Relaxed structures: Li2SrSnSe4

In Li2SrSnSe4, one Li atom in 8 was replaced by Na, Mg or Cd. All runs used one cell of 32 atoms, in which the atoms and the lattice relaxed.

Na substituting for Li in Li2SrSnSe4 (I-42m), 1 in 8, relaxed in r2SCAN:
{"group": "I-4", "cell": {"a": 10.046, "c": 16.508}, "sites": [["Li", "2a", 0, 0, 0], ["Li", "2b", 0, 0, 0.5], ["Li", "2c", 0, 0.5, 0.25], ["Li", "4e", 0, 0, 0.256], ["Li", "4f", 0, 0.5, 0.5011], ["Na", "2d", 0, 0.5, 0.75], ["Se", "8g", 0.0421, 0.2521, 0.034], ["Se", "8g", 0.0431, 0.7648, 0.7894], ["Se", "8g", 0.0433, 0.2501, 0.5394], ["Se", "8g", 0.0442, 0.7477, 0.2882], ["Sn", "8g", 0.2459, 0.25, 0.1238], ["Sr", "8g", 0.2467, 0.7487, 0.1252]]}

Na substituting for Li in Li2SrSnSe4 (I-42m), 1 in 8, relaxed in PBEsol:
{"group": "I-4", "cell": {"a": 9.991, "c": 16.078}, "sites": [["Li", "2a", 0, 0, 0], ["Li", "2b", 0, 0, 0.5], ["Li", "2c", 0, 0.5, 0.25], ["Li", "4e", 0, 0, 0.2588], ["Li", "4f", 0, 0.5, 0.5004], ["Na", "2d", 0, 0.5, 0.75], ["Se", "8g", 0.0403, 0.2521, 0.0311], ["Se", "8g", 0.0419, 0.766, 0.7867], ["Se", "8g", 0.0423, 0.25, 0.5369], ["Se", "8g", 0.043, 0.7477, 0.2859], ["Sn", "8g", 0.2453, 0.2498, 0.1236], ["Sr", "8g", 0.2469, 0.7488, 0.1254]]}

Mg substituting for Li in Li2SrSnSe4 (I-42m), 1 in 8, relaxed in r2SCAN:
{"group": "I-4", "cell": {"a": 9.969, "c": 16.759}, "sites": [["Li", "2a", 0, 0, 0], ["Li", "2b", 0, 0, 0.5], ["Li", "2c", 0, 0.5, 0.25], ["Li", "4e", 0, 0, 0.2527], ["Li", "4f", 0, 0.5, 0.5007], ["Mg", "2d", 0, 0.5, 0.75], ["Se", "8g", 0.0363, 0.2504, 0.5384], ["Se", "8g", 0.0377, 0.7512, 0.2857], ["Se", "8g", 0.0384, 0.7475, 0.7901], ["Se", "8g", 0.0427, 0.2496, 0.0369], ["Sn", "8g", 0.245, 0.7524, 0.3757], ["Sr", "8g", 0.2446, 0.7458, 0.1221]]}

Mg substituting for Li in Li2SrSnSe4 (I-42m), 1 in 8, relaxed in PBEsol:
{"group": "I-4", "cell": {"a": 9.925, "c": 16.263}, "sites": [["Li", "2a", 0, 0, 0], ["Li", "2b", 0, 0, 0.5], ["Li", "2c", 0, 0.5, 0.25], ["Li", "4e", 0, 0, 0.2542], ["Li", "4f", 0, 0.5, 0.5006], ["Mg", "2d", 0, 0.5, 0.75], ["Se", "8g", 0.0346, 0.2506, 0.5359], ["Se", "8g", 0.037, 0.7509, 0.2826], ["Se", "8g", 0.0397, 0.7497, 0.7868], ["Se", "8g", 0.0407, 0.2498, 0.0335], ["Sn", "8g", 0.2443, 0.7517, 0.3764], ["Sr", "8g", 0.2449, 0.7465, 0.1233]]}

Cd substituting for Li in Li2SrSnSe4 (I-42m), 1 in 8, relaxed in r2SCAN:
{"group": "I-4", "cell": {"a": 10.007, "c": 16.71}, "sites": [["Cd", "2d", 0, 0.5, 0.75], ["Li", "2a", 0, 0, 0], ["Li", "2b", 0, 0, 0.5], ["Li", "2c", 0, 0.5, 0.25], ["Li", "4e", 0, 0, 0.2578], ["Li", "4f", 0, 0.5, 0.5034], ["Se", "8g", 0.0371, 0.2494, 0.539], ["Se", "8g", 0.0385, 0.7505, 0.2859], ["Se", "8g", 0.0413, 0.2511, 0.0349], ["Se", "8g", 0.0421, 0.755, 0.7907], ["Sn", "8g", 0.2434, 0.7497, 0.3772], ["Sr", "8g", 0.2445, 0.7469, 0.1231]]}

Cd substituting for Li in Li2SrSnSe4 (I-42m), 1 in 8, relaxed in PBEsol:
{"group": "I-4", "cell": {"a": 9.954, "c": 16.234}, "sites": [["Cd", "2d", 0, 0.5, 0.75], ["Li", "2a", 0, 0, 0], ["Li", "2b", 0, 0, 0.5], ["Li", "2c", 0, 0.5, 0.25], ["Li", "4e", 0, 0, 0.2599], ["Li", "4f", 0, 0.5, 0.5049], ["Se", "8g", 0.0361, 0.249, 0.5365], ["Se", "8g", 0.0368, 0.7507, 0.2828], ["Se", "8g", 0.0392, 0.2515, 0.0315], ["Se", "8g", 0.0432, 0.7557, 0.7881], ["Sn", "8g", 0.242, 0.7487, 0.3778], ["Sr", "8g", 0.2452, 0.7477, 0.124]]}
